Relaxed crystal structures

Y3Mg2H4 (I4/mmm), relaxed in r2SCAN:
{"group": "I4/mmm", "cell": {"a": 3.658, "c": 22.353}, "sites": [["Y", "2a", 0, 0, 0], ["Y", "4e", 0, 0, 0.3855], ["Mg", "4e", 0, 0, 0.2142], ["H", "8g", 0, 0.5, 0.0589]]}

Y5Mg3H6 (P4mm), relaxed in r2SCAN:
{"group": "P4mm", "cell": {"a": 3.673, "c": 17.786}, "sites": [["Y", "1a", 0, 0, 0], ["Y", "1b", 0.5, 0.5, 0.1432], ["Y", "1a", 0, 0, 0.2906], ["Y", "1b", 0.5, 0.5, 0.4336], ["Y", "1a", 0, 0, 0.7738], ["Mg", "1a", 0, 0, 0.5615], ["Mg", "1b", 0.5, 0.5, 0.6531], ["Mg", "1b", 0.5, 0.5, 0.8833], ["H", "2c", 0.5, 0, 0.071], ["H", "2c", 0.5, 0, 0.2172], ["H", "2c", 0.5, 0, 0.3643]]}

Y7Mg3H8 (P4/mmm), relaxed in r2SCAN:
{"group": "P4/mmm", "cell": {"a": 3.727, "c": 22.087}, "sites": [["Mg", "1a", 0, 0, 0], ["Mg", "2g", 0, 0, 0.1761], ["Y", "2h", 0.5, 0.5, 0.0878], ["Y", "2h", 0.5, 0.5, 0.2707], ["Y", "2g", 0, 0, 0.3833], ["Y", "1d", 0.5, 0.5, 0.5], ["H", "4i", 0, 0.5, 0.3256], ["H", "4i", 0, 0.5, 0.4422]]}
